Relaxed structures from a DFT study of SiOH adsorbed on Ru/Si-terminated CsCl-type RuSi(110)

They can include metastable forms and reference structures, such as a clean host or a free molecule. Learned potentials proposed many of the starting structures, and made any amorphous part.

A slab (HORu32Si33), relaxed in rev-vdW-DF2 with the first 32 atoms held:
67
Lattice="10.1525 0 0 -3.3842 9.5719 0 0 0 22.5" pbc="T T F"
Ru 0.846 1.196 6
Si 3.384 1.196 6
Ru 5.922 1.196 6
Si 8.46 1.196 6
Si 0 3.59 6
Ru 2.538 3.59 6
Si 5.076 3.59 6
Ru 7.614 3.59 6
Ru -0.846 5.982 6
Si 1.692 5.982 6
Ru 4.23 5.982 6
Si 6.768 5.982 6
Si -1.692 8.375 6
Ru 0.846 8.375 6
Si 3.384 8.375 6
Ru 5.922 8.375 6
Si 0 0 8.072
Ru 2.538 0 8.072
Si 5.076 0 8.072
Ru 7.614 0 8.072
Ru -0.846 2.393 8.072
Si 1.692 2.393 8.072
Ru 4.23 2.393 8.072
Si 6.768 2.393 8.072
Si -1.692 4.786 8.072
Ru 0.846 4.786 8.072
Si 3.384 4.786 8.072
Ru 5.922 4.786 8.072
Ru -2.538 7.179 8.072
Si 0 7.179 8.072
Ru 2.538 7.179 8.072
Si 5.076 7.179 8.072
Ru 0.847 1.196 10.087
Ru 5.922 1.197 10.088
Ru 2.539 3.589 10.088
Si 5.048 3.55 10.143
Ru 7.591 3.605 10.123
Ru -0.867 5.999 10.123
Ru 4.252 5.966 10.123
Si -1.665 8.414 10.141
Ru 0.846 8.376 10.087
Ru 5.944 8.362 10.123
Si 3.384 1.196 10.18
Si 8.46 1.197 10.182
Si 0.011 3.582 10.177
Si 1.693 5.982 10.182
Si 6.768 5.983 10.209
Si 3.374 8.383 10.177
Ru 7.598 0.019 12.126
Ru -0.831 2.373 12.125
Ru 4.229 2.391 12.121
Ru 0.87 4.777 12.126
Ru 2.515 7.186 12.125
Ru -0.847 9.57 12.12
Si -1.614 4.731 12.208
Ru 5.925 4.79 12.211
Si 5 7.233 12.209
Ru 7.611 7.176 12.211
Si 5.074 0 12.283
Si 1.693 2.39 12.283
Si 6.772 2.401 12.295
Si 3.391 4.793 12.297
Si -0.006 7.172 12.295
Si 6.764 9.563 12.296
Si 6.774 5.97 13.986
O 6.773 5.942 15.623
H 7.268 6.636 16.092

A slab (HORu32Si33), relaxed in rev-vdW-DF2 with the first 32 atoms held:
67
Lattice="10.1525 0 0 -3.3842 9.5719 0 0 0 22.5" pbc="T T F"
Ru 0.846 1.196 6
Si 3.384 1.196 6
Ru 5.922 1.196 6
Si 8.46 1.196 6
Si 0 3.59 6
Ru 2.538 3.59 6
Si 5.076 3.59 6
Ru 7.614 3.59 6
Ru -0.846 5.982 6
Si 1.692 5.982 6
Ru 4.23 5.982 6
Si 6.768 5.982 6
Si -1.692 8.375 6
Ru 0.846 8.375 6
Si 3.384 8.375 6
Ru 5.922 8.375 6
Si 0 0 8.072
Ru 2.538 0 8.072
Si 5.076 0 8.072
Ru 7.614 0 8.072
Ru -0.846 2.393 8.072
Si 1.692 2.393 8.072
Ru 4.23 2.393 8.072
Si 6.768 2.393 8.072
Si -1.692 4.786 8.072
Ru 0.846 4.786 8.072
Si 3.384 4.786 8.072
Ru 5.922 4.786 8.072
Ru -2.538 7.179 8.072
Si 0 7.179 8.072
Ru 2.538 7.179 8.072
Si 5.076 7.179 8.072
Ru 0.846 1.197 10.095
Ru 5.923 1.196 10.092
Ru 2.505 3.613 10.124
Ru 7.602 3.574 10.078
Ru -0.844 5.981 10.123
Ru 4.23 5.983 10.095
Ru 0.857 8.392 10.078
Ru 5.956 8.352 10.126
Si 3.382 1.208 10.175
Si 8.463 1.185 10.175
Si 0.005 3.582 10.197
Si 5.064 3.588 10.175
Si 1.701 5.981 10.197
Si 6.76 5.984 10.198
Si -1.697 8.383 10.198
Si 3.396 8.377 10.175
Ru 2.544 0.037 12.126
Ru 4.22 2.4 12.122
Ru 9.296 2.359 12.125
Si 8.338 4.62 12.129
Ru 5.889 4.768 12.126
Ru 2.567 7.2 12.125
Si 0.116 7.349 12.129
Ru 4.243 9.563 12.122
Ru 0.779 4.833 12.225
Ru -2.46 7.124 12.222
Si 5.115 0.054 12.318
Si 6.73 2.339 12.318
Si 1.679 2.445 12.284
Si 3.331 4.781 12.284
Si 5.131 7.184 12.285
Si 6.782 9.519 12.285
Si -0.82 5.965 13.799
O -0.807 5.952 15.444
H -1.514 6.454 15.886
